Relaxed point defects in Co2Rh (I4/mmm)

Each is one defect in a periodic cell, named by the atoms that it adds and removes. Nearby atoms may have rearranged, and its site needn't be the most stable one. Unless it was free, the lattice is the bulk crystal's, which may come from another functional.

One interstitial H atom (Co24HRh12, net moment 60.5 μB), relaxed in r2SCAN with the lattice free:
37
Lattice="-5.7549 5.7553 -0.0002 -11.5098 11.511 8.8751 -21.5752 30.2209 13.3121" pbc="T T T"
Co -4.321 4.326 1.6
Co -7.193 7.198 1.598
Co -8.626 8.648 2.844
Co -5.734 5.786 2.873
Rh -7.186 7.226 4.436
Rh -10.047 10.089 4.436
Co -8.626 8.648 6.028
Co -11.489 11.541 5.999
Co -11.505 14.41 6.035
Co -14.377 17.281 6.036
Co -10.076 10.082 7.272
Co -12.948 12.954 7.274
Co -12.964 15.823 7.311
Co -15.826 18.715 7.282
Rh -14.406 17.274 8.873
Rh -17.267 20.136 8.873
Co -18.719 21.579 10.435
Co -18.713 24.491 10.441
Co -21.559 27.337 10.439
Co -15.826 18.715 10.465
Co -23.013 28.79 11.563
Co -17.26 20.165 11.711
Co -20.131 23.037 11.711
Co -20.136 25.915 11.718
Rh -21.559 24.492 13.311
Rh -24.442 27.365 13.311
Rh -21.587 27.366 13.311
H -23.003 28.803 13.311
Rh -24.44 30.218 13.311
Rh -21.585 30.218 13.311
Rh -24.468 33.093 13.311
Co -25.891 31.67 14.903
Co -23.013 28.791 15.059
Co -24.468 30.246 16.18
Co -27.314 33.092 16.183
Rh -28.769 34.549 17.748
Rh -31.644 37.425 17.748
